Relaxed crystal structures

Bi2PtO6 (P63/mcm), relaxed in r2SCAN+rVV10:
{"group": "P6_3/mcm", "cell": {"a": 5.814, "c": 10.273}, "sites": [["Bi", "4d", "1/3", "2/3", 0], ["Pt", "2b", 0, 0, 0], ["O", "12k", 0.2954, 0, 0.0985]]}

Bi2PtO6 (P312), relaxed in r2SCAN+rVV10:
{"group": "P312", "cell": {"a": 5.433, "c": 4.86}, "sites": [["Bi", "1a", 0, 0, 0], ["Bi", "1d", "1/3", "2/3", 0.5], ["Pt", "1f", "2/3", "1/3", 0.5], ["O", "6l", 0.368, 0.0186, 0.2729]]}

Bi2PtO6 (Pna21), relaxed in r2SCAN+rVV10:
{"group": "Pna2_1", "cell": {"a": 11.344, "b": 5.465, "c": 7.714}, "sites": [["Bi", "4a", 0.4534, 0.0644, 0.26], ["Pt", "4a", 0.3681, 0.5574, 0.5096], ["Bi", "4a", 0.3509, 0.5639, 0.0058], ["O", "4a", 0.2962, 0.8724, 0.4322], ["O", "4a", 0.2912, 0.9184, 0.0648], ["O", "4a", 0.5214, 0.7292, 0.4739], ["O", "4a", 0.5296, 0.7361, 0.0444], ["O", "4a", 0.6155, 0.309, 0.2479], ["O", "4a", 0.3545, 0.4194, 0.2691]]}

Bi2PtO6 (C2/c), relaxed in r2SCAN+rVV10:
{"group": "C2/c", "cell": {"a": 11.973, "b": 14.855, "c": 5.386, "beta": 107.31}, "sites": [["Pt", "8f", 0.2514, 0.0801, 0.0052], ["Bi", "4d", 0.25, 0.75, 0], ["Bi", "4e", 0, 0.0816, 0.25], ["Bi", "4e", 0, 0.4197, 0.25], ["Bi", "4e", 0, 0.7517, 0.25], ["O", "8f", 0.183, 0.0192, 0.6622], ["O", "8f", 0.1769, 0.3579, 0.66], ["O", "8f", 0.1783, 0.682, 0.6387], ["O", "8f", 0.0989, 0.1347, 0.9791], ["O", "8f", 0.0955, 0.4708, 0.973], ["O", "8f", 0.0891, 0.8057, 0.9697]]}

Bi2PtO6 (P21/c), relaxed in r2SCAN+rVV10:
{"group": "P2_1/n", "cell": {"a": 5.484, "b": 11.36, "c": 7.684, "beta": 90.03}, "sites": [["Bi", "4e", 0.0631, 0.4546, 0.2501], ["Pt", "4e", 0.5592, 0.368, 0.4986], ["Bi", "4e", 0.5607, 0.351, -0.0048], ["O", "4e", 0.8751, 0.2988, 0.4237], ["O", "4e", 0.9129, 0.2885, 0.057], ["O", "4e", 0.7277, 0.5258, 0.4598], ["O", "4e", 0.7405, 0.5228, 0.0301], ["O", "4e", 0.3101, 0.6156, 0.2626], ["O", "4e", 0.419, 0.3552, 0.2581]]}

Bi2PtO6 (P-31c), relaxed in r2SCAN+rVV10:
{"group": "P-31c", "cell": {"a": 5.447, "c": 9.649}, "sites": [["Bi", "2b", 0, 0, 0], ["Bi", "2c", "1/3", "2/3", 0.25], ["Pt", "2d", "2/3", "1/3", 0.25], ["O", "12i", 0.3684, 0.02, 0.1361]]}

Bi2PtO6 (P321), relaxed in r2SCAN+rVV10:
{"group": "P321", "cell": {"a": 9.104, "c": 5.147}, "sites": [["Bi", "3e", 0.3767, 0, 0], ["Bi", "3f", 0.7084, 0, 0.5], ["Pt", "1a", 0, 0, 0], ["Pt", "2d", "1/3", "2/3", 0.4976], ["O", "6g", 0.1159, 0.9108, 0.7788], ["O", "6g", 0.4055, 0.534, 0.7115], ["O", "6g", 0.2305, 0.7767, 0.2865]]}

Bi2PtO6 (P212121), relaxed in r2SCAN+rVV10:
{"group": "P2_12_12_1", "cell": {"a": 5.108, "b": 9.276, "c": 10.499}, "sites": [["Bi", "4a", 0.0053, 0.1961, 0.1437], ["Bi", "4a", 0.0185, 0.1445, 0.6051], ["Pt", "4a", 0.0134, 0.4946, 0.6232], ["O", "4a", 0.1903, 0.0008, 0.038], ["O", "4a", 0.1907, 0.8276, 0.8183], ["O", "4a", 0.2101, 0.6602, 0.5427], ["O", "4a", 0.2192, 0.5041, 0.7823], ["O", "4a", 0.2218, 0.1282, 0.7895], ["O", "4a", 0.2489, 0.659, 0.0555]]}

Bi2PtO6 (P212121), no spin, relaxed in r2SCAN+rVV10:
{"group": "P2_12_12_1", "cell": {"a": 5.108, "b": 9.276, "c": 10.499}, "sites": [["Bi", "4a", 0.0053, 0.1961, 0.1437], ["Bi", "4a", 0.0185, 0.1445, 0.6051], ["Pt", "4a", 0.0134, 0.4946, 0.6232], ["O", "4a", 0.1903, 0.0008, 0.038], ["O", "4a", 0.1907, 0.8276, 0.8183], ["O", "4a", 0.2101, 0.6601, 0.5427], ["O", "4a", 0.2191, 0.5041, 0.7823], ["O", "4a", 0.2218, 0.1282, 0.7895], ["O", "4a", 0.2489, 0.659, 0.0555]]}

Bi2PtO6 (P42/mnm), relaxed in r2SCAN+rVV10:
{"group": "P4_2/mnm", "cell": {"a": 4.942, "c": 10.075}, "sites": [["Bi", "4e", 0, 0, 0.3344], ["Pt", "2a", 0, 0, 0], ["O", "4f", 0.2869, 0.2869, 0], ["O", "8j", 0.3172, 0.3172, 0.3468]]}

Bi2PtO6 (Pca21), relaxed in r2SCAN+rVV10:
{"group": "Pca2_1", "cell": {"a": 5.242, "b": 16.334, "c": 5.234}, "sites": [["Bi", "4a", 0.5134, 0.4175, 0.9475], ["Bi", "4a", 0.4931, 0.0829, 0.99], ["Pt", "4a", 0.0012, 0.245, 0.0509], ["O", "4a", 0.0943, 0.1311, 0.0781], ["O", "4a", 0.2532, 0.9956, 0.2546], ["O", "4a", 0.2388, 0.5001, 0.2171], ["O", "4a", 0.6974, 0.206, 0.2489], ["O", "4a", 0.1724, 0.2733, 0.3789], ["O", "4a", 0.5882, 0.3601, 0.5322]]}

Bi2PtO6 (P21/c), relaxed in r2SCAN+rVV10:
{"group": "P2_1/c", "cell": {"a": 5.495, "b": 15.222, "c": 5.675, "beta": 90.2}, "sites": [["Bi", "4e", 0.7388, 0.0013, 0.1941], ["Pt", "4e", 0.3061, 0.1736, 0.3194], ["Bi", "4e", 0.8107, 0.1692, 0.6436], ["O", "4e", 0.4326, 0.093, 0.0712], ["O", "4e", 0.9016, 0.071, 0.8788], ["O", "4e", 1.0161, 0.1023, 0.377], ["O", "4e", 0.4865, 0.1, 0.5471], ["O", "4e", 0.1385, 0.2475, 0.0646], ["O", "4e", 0.6279, 0.2621, 0.8429]]}

Bi2PtO6 (P321), relaxed in r2SCAN+rVV10:
{"group": "P321", "cell": {"a": 9.262, "c": 4.902}, "sites": [["Bi", "3e", 0.3609, 0, 0], ["Pt", "3f", 0.6934, 0, 0.5], ["Bi", "1a", 0, 0, 0], ["Bi", "2d", "1/3", "2/3", 0.4943], ["O", "6g", 0.1172, 0.8978, 0.7528], ["O", "6g", 0.3968, 0.5111, 0.7262], ["O", "6g", 0.2087, 0.775, 0.2786]]}

NdBiPtO6 (P-31c), no spin, relaxed in r2SCAN+rVV10:
{"group": "P-31c", "cell": {"a": 5.415, "c": 9.977}, "sites": [["Nd", "2b", 0, 0, 0], ["Bi", "2c", "1/3", "2/3", 0.25], ["Pt", "2d", "2/3", "1/3", 0.25], ["O", "12i", 0.3677, 0.0192, 0.1392]]}

NdBiPtO6 (P321), no spin, relaxed in r2SCAN+rVV10:
{"group": "P321", "cell": {"a": 9.025, "c": 5.242}, "sites": [["Nd", "3e", 0.3879, 0, 0], ["Bi", "3f", 0.7124, 0, 0.5], ["Pt", "1a", 0, 0, 0], ["Pt", "2d", "1/3", "2/3", 0.4829], ["O", "6g", 0.116, 0.9099, 0.7771], ["O", "6g", 0.406, 0.5352, 0.6957], ["O", "6g", 0.2204, 0.7685, 0.2732]]}

Bi2PtO6 (P312), relaxed in r2SCAN+rVV10:
{"group": "P312", "cell": {"a": 10.736, "c": 4.981}, "sites": [["Pt", "1a", 0, 0, 0], ["Pt", "3k", 0.5031, 0.4969, 0.5], ["Bi", "3j", 0.1777, 0.8223, 0], ["Bi", "1e", "2/3", "1/3", 0], ["Bi", "3k", 0.8451, 0.1549, 0.5], ["Bi", "1d", "1/3", "2/3", 0.5], ["O", "6l", 0.152, 0.9951, 0.2255], ["O", "6l", 0.6646, 0.5131, 0.2764], ["O", "6l", 0.4864, 0.641, 0.2743], ["O", "6l", 0.3436, 0.3417, 0.2912]]}
